Relaxed structures from a DFT study of a free-standing (101) film of 8 cation layers cut from polar orthorhombic (Pca21) Hf0.5Zr0.5O2; polar axis c, Hf and Zr in alternate planes, with 2 H2O taken up on each face per 37 Å² cell

They can include metastable forms, forms that only their symmetry keeps from distorting, and reference structures, such as a clean host or a free molecule. Many lattices were held, and may come from another functional. Learned potentials proposed many of the starting structures, and made any amorphous part.

A film (8 H, 8 Hf, 36 O and 8 Zr atoms), relaxed in r2SCAN+rVV10:
60
Lattice="5.0387 0 0 0 7.3042 0 0 0 32" pbc="T T F"
H 1.325 0.568 6.981
H 0.181 4.411 7.176
O 1.035 4.669 7.537
H 1.066 5.681 7.466
O 0.979 7.298 7.666
H 3.838 2.821 8.597
O 4.574 2.928 9.207
O 2.208 2.093 9.544
O 2.507 5.695 9.555
Hf 1.391 0.149 9.667
Zr 1.16 4.121 9.783
O 0.065 5.903 10.011
Zr 3.624 2.137 11.14
O 0.264 1.028 11.153
O 2.672 0.182 11.349
O 2.452 3.931 11.36
Hf 3.652 5.622 11.408
O 4.975 3.869 11.651
O 2.698 2.087 13.026
O 4.717 6.426 12.976
Zr 1.292 0.324 13.079
O 2.332 5.609 13.183
Hf 1.359 3.717 13.287
O 0.242 2.013 13.761
O 0.265 4.543 14.801
O 2.331 0.255 14.852
Zr 3.686 5.746 14.879
O 2.643 3.687 14.994
Hf 3.681 1.853 15.091
O 4.765 0.098 15.586
O 2.626 5.652 16.627
O 4.717 2.671 16.654
Zr 1.321 3.855 16.728
O 2.344 1.811 16.837
Hf 1.319 7.267 16.937
O 0.219 5.503 17.439
O 0.276 0.752 18.513
Zr 3.688 1.959 18.528
O 2.355 3.8 18.502
O 2.649 7.178 18.637
Hf 3.712 5.38 18.804
O 4.763 3.589 19.324
O 2.568 1.841 20.204
Zr 1.331 0.041 20.38
O 4.677 6.176 20.381
O 2.252 5.366 20.513
Hf 1.352 3.456 20.644
O 0.272 1.712 21.217
O 2.468 0.066 22.111
O 2.867 3.433 22.101
O 0.31 4.308 22.325
Zr 3.527 5.461 22.271
Hf 3.725 1.609 22.445
H 0.969 4.617 22.997
O 4.76 7.023 23.077
H 0.615 6.911 23.427
O 2.321 5.348 23.911
O 3.871 2.142 24.331
H 2.443 4.567 24.466
H 4.151 1.535 25.019

A film (8 H, 8 Hf, 36 O and 8 Zr atoms), relaxed in r2SCAN+rVV10:
60
Lattice="5.0387 0 0 0 7.3042 0 0 0 32" pbc="T T F"
H 0.988 0.425 7.038
H 1.207 3.861 7.02
H 1.533 2.414 7.645
O 1.75 3.427 7.684
O 1.205 0.952 7.809
H 4.347 2.563 8.658
O 4.52 3.148 9.402
O 2.625 5.846 9.432
O 0.191 5.773 9.64
Hf 1.382 0.175 9.74
Zr 1.428 4.142 9.825
O 2.098 2.114 10.145
O 4.627 0.628 10.669
Hf 3.893 5.914 11.164
Zr 3.851 2.372 11.355
O 0.119 4.064 11.582
O 2.632 4.269 11.558
O 2.181 7.107 11.62
O 2.599 2.11 13.031
O 4.598 6.477 13.024
O 0.08 1.948 13.172
Hf 1.342 3.796 13.298
Zr 1.348 0.267 13.422
O 2.031 5.603 13.928
O 4.57 4.094 14.359
Hf 3.861 2.139 14.874
Zr 3.873 5.906 14.979
O 2.6 0.467 15.136
O 2.049 3.21 15.213
O 0.075 0.33 15.267
O 4.531 2.706 16.693
O 2.613 5.603 16.665
O 0.094 5.461 16.802
Hf 1.344 7.291 16.922
Zr 1.343 3.763 17.042
O 2.016 1.795 17.548
O 4.587 0.295 18.013
Hf 3.864 5.633 18.499
Zr 3.834 2.092 18.647
O 2.569 3.989 18.763
O 0.049 3.811 18.897
O 2.094 6.736 18.858
O 2.557 1.876 20.304
O 4.583 6.169 20.328
O 0.041 1.626 20.454
Hf 1.254 3.488 20.566
Zr 1.346 7.289 20.661
O 1.963 5.252 21.242
O 4.503 3.775 21.656
O 2.674 0.125 22.209
Hf 3.822 1.823 22.192
Zr 3.75 5.596 22.21
O 1.957 2.808 22.523
O 0.099 0.018 22.59
H 1.438 2.873 23.337
H 0.668 0.104 23.363
O 4.452 2.24 24.028
O 3.781 5.147 24.157
H 4.245 3.125 24.368
H 3.834 5.634 24.98
